Relaxed point defects in ZrCu2Br6 (C2)

Each is one defect in a periodic cell, named by the atoms that it adds and removes. Nearby atoms may have rearranged, and its site needn't be the most stable one. Unless it was free, the lattice is the bulk crystal's, which may come from another functional.

One interstitial H atom (Br36Cu12HZr6, charge +1), loosely relaxed in r2SCAN+rVV10:
55
Lattice="0 -11.3856 0 10.1077 -5.6928 -0.1294 -0.2773 0 12.4205" pbc="T T T"
Zr 10.081 -5.704 -0.102
Br 7.913 -9.432 1.305
Br 1.111 -5.741 1.337
Br 7.824 -5.728 1.288
Br 4.5 -3.702 1.345
Br 7.792 -13.18 1.492
Br 4.526 -11.452 1.498
Br 1.15 -9.4 1.455
Br 4.373 -7.429 1.556
Br 0.979 -1.747 1.646
Cu 5.666 -9.444 2.096
Cu 2.2 -3.824 2.121
Cu 9.093 -15.411 2.236
H 5.102 -12.354 3.165
Cu 4.125 -4.15 3.711
Cu 7.614 -9.5 3.786
Cu 0.934 -9.471 4.039
Br 5.476 -13.145 4.418
Br 8.895 -7.437 4.448
Br 2.203 -7.424 4.49
Br 8.756 -15.078 4.646
Br 8.757 -11.367 4.65
Br 5.383 -9.427 4.661
Br 5.468 -5.732 4.718
Br 2.019 -3.737 4.692
Br 2.036 -11.414 4.752
Zr 9.937 -5.736 6.094
Zr 6.67 -11.228 6.226
Zr 3.216 -5.733 6.154
Br 4.385 -11.366 7.53
Br 7.697 -5.704 7.514
Br 7.565 -13.184 7.609
Br 1.022 -9.413 7.644
Br 7.767 -9.332 7.642
Br 0.982 -5.733 7.582
Br 4.38 -3.676 7.551
Br 4.271 -7.447 7.769
Br 0.894 -1.749 7.829
Cu 8.965 -15.372 8.433
Cu 2.139 -3.858 8.37
Cu 5.528 -9.556 8.485
Cu 4.093 -3.897 10.028
Cu 0.805 -9.538 10.2
Cu 7.458 -9.408 10.267
Br 8.795 -7.397 10.618
Br 5.359 -13.146 10.699
Br 2.043 -7.448 10.677
Br 8.635 -15.069 10.849
Br 8.634 -11.392 10.786
Br 5.286 -5.716 10.889
Br 1.871 -3.724 10.893
Br 1.929 -11.422 11.01
Br 5.18 -9.46 10.952
Zr 6.511 -11.499 12.281
Zr 3.051 -5.741 12.307

One interstitial H atom (Br36Cu12HZr6, charge -1), loosely relaxed in r2SCAN+rVV10:
55
Lattice="0 -11.3856 0 10.1077 -5.6928 -0.1294 -0.2773 0 12.4205" pbc="T T T"
Zr 6.646 -11.462 -0.083
Zr 10.067 -17.013 0.307
Br 7.551 -5.602 1.162
Br 7.836 -9.363 1.329
Br 1.122 -9.072 1.297
Br 1.137 -5.688 1.28
Br 4.56 -3.651 1.316
Br 7.742 -13.117 1.434
Br 4.424 -11.359 1.354
Br 1.054 -2.077 1.35
Br 4.365 -7.384 1.457
Cu 5.57 -9.487 2.178
Cu 2.441 -4.035 2.296
H 0.01 -11.361 2.372
Cu 8.696 -5.71 3.2
Cu 0.714 -10.169 3.37
Cu 7.563 -9.658 3.775
Cu 4.397 -3.701 3.932
Br 5.604 -13.021 4.386
Br 2.226 -7.399 4.508
Br 8.879 -15.039 4.558
Br 8.853 -11.403 4.589
Br 9.004 -7.622 4.556
Br 5.497 -5.654 4.621
Br 2.178 -11.381 4.729
Br 5.405 -9.339 4.667
Br 2.099 -3.664 4.669
Zr 6.663 -11.37 6.145
Zr 3.27 -5.758 6.108
Zr -0.061 -11.265 6.176
Br 7.831 -9.427 7.536
Br 1.035 -5.659 7.525
Br 7.818 -5.667 7.466
Br 4.424 -3.643 7.505
Br 7.664 -13.173 7.613
Br 4.413 -11.382 7.553
Br 1.108 -9.384 7.605
Br 4.364 -7.414 7.685
Br 0.95 -1.657 7.813
Cu 2.153 -3.758 8.314
Cu 9.265 -15.61 8.637
Cu 5.839 -9.89 8.651
Cu 4.099 -3.822 9.942
Br 2.093 -7.267 10.537
Br 5.306 -13.078 10.633
Br 8.796 -7.201 10.698
Br 8.542 -15.049 10.846
Br 8.531 -11.294 10.788
Br 5.28 -5.657 10.789
Br 1.892 -3.619 10.842
Br 5.174 -9.35 10.876
Cu 0.786 -9.174 10.929
Cu 7.567 -9.146 10.965
Br 1.776 -11.291 11.098
Zr 3.094 -5.601 12.291

One interstitial H atom (Br36Cu12HZr6, atomic moments summing to 0.8 μB), loosely relaxed in r2SCAN+rVV10:
55
Lattice="0 -11.3856 0 10.1077 -5.6928 -0.1294 -0.2773 0 12.4205" pbc="T T T"
Zr 10.095 -17.029 0.174
Br 7.604 -5.594 1.103
Br 4.418 -11.342 1.311
Br 7.825 -9.353 1.326
Br 1.066 -9.089 1.258
Br 1.113 -5.67 1.271
Br 4.54 -3.646 1.339
Br 7.735 -13.108 1.41
Br 1.044 -1.984 1.415
Br 4.358 -7.392 1.471
Cu 5.569 -9.499 2.185
Cu 2.436 -4.063 2.317
H -0.016 -11.243 2.529
Cu 8.662 -5.66 3.183
Cu 0.8 -10.085 3.374
Cu 7.576 -9.678 3.774
Cu 4.391 -3.707 3.999
Br 5.598 -13.019 4.382
Br 2.22 -7.442 4.496
Br 8.923 -15.061 4.618
Br 8.862 -11.418 4.587
Br 8.999 -7.561 4.56
Br 5.51 -5.67 4.617
Br 5.421 -9.352 4.673
Br 2.087 -3.694 4.685
Br 2.129 -11.399 4.769
Zr 6.674 -11.382 6.134
Zr 3.269 -5.788 6.105
Zr -0.061 -11.314 6.324
Br 4.413 -11.38 7.516
Br 7.841 -9.43 7.523
Br 1.028 -5.696 7.496
Br 7.791 -5.667 7.485
Br 4.431 -3.689 7.511
Br 7.681 -13.198 7.607
Br 1.104 -9.398 7.662
Br 4.377 -7.438 7.665
Br 0.967 -1.718 7.832
Cu 2.19 -3.85 8.329
Cu 9.187 -15.527 8.611
Cu 5.824 -9.857 8.584
Cu 4.122 -3.81 9.986
Br 2.103 -7.244 10.525
Br 5.315 -13.072 10.626
Br 8.811 -7.202 10.653
Br 8.536 -15.025 10.844
Br 8.523 -11.291 10.782
Br 5.166 -9.367 10.842
Br 5.288 -5.657 10.808
Br 1.894 -3.623 10.845
Cu 0.795 -9.155 10.867
Cu 7.544 -9.149 10.937
Br 1.785 -11.286 11.038
Zr 6.369 -11.465 12.326
Zr 3.096 -5.598 12.309
